Relaxed structures from a DFT study of atomic Cl adsorbed on a free monolayer of MoS2

They can include metastable forms and reference structures, such as a clean host or a free molecule. Learned potentials proposed many of the starting structures, and made any amorphous part.

A slab (ClMo16S32, net moment 1 μB), relaxed in r2SCAN+rVV10 with the first atom held:
49
Lattice="12.6927 0 0 -6.3464 10.9922 0 0 0 20" pbc="T T F"
S 1.587 0.916 5
S 4.758 0.914 4.996
S 7.936 0.914 4.996
S 11.107 0.916 5
S 0.001 3.663 4.999
S 3.171 3.663 4.996
S 6.347 3.664 4.992
S 9.524 3.663 4.996
S -1.586 6.412 4.999
S 1.587 6.412 4.999
S 4.76 6.415 4.996
S 7.935 6.415 4.996
S -3.173 9.161 4.999
S 0.001 9.16 4.999
S 3.175 9.161 4.999
S 6.347 9.161 5
Mo 6.347 1.824 6.55
Mo 4.753 4.584 6.55
Mo 0.001 1.832 6.555
Mo 3.175 1.832 6.554
Mo 9.52 1.833 6.554
Mo -1.584 4.579 6.554
Mo 1.586 4.579 6.554
Mo 7.941 4.584 6.55
Mo -3.172 7.33 6.554
Mo 0.001 7.328 6.554
Mo 3.174 7.33 6.554
Mo 6.347 7.327 6.554
Mo -4.759 10.076 6.555
Mo -1.587 10.076 6.554
Mo 1.589 10.076 6.554
Mo 4.76 10.076 6.555
S 1.588 0.916 8.111
S 4.759 0.913 8.111
S 7.935 0.913 8.111
S 11.106 0.916 8.111
S 0.001 3.664 8.111
S 3.17 3.664 8.111
S 6.347 3.664 8.055
S 9.524 3.664 8.111
S -1.585 6.412 8.11
S 1.587 6.412 8.109
S 4.759 6.415 8.111
S 7.936 6.415 8.111
S -3.173 9.161 8.111
S 0.001 9.16 8.11
S 3.174 9.161 8.111
S 6.347 9.16 8.111
Cl 6.32 3.66 10.468
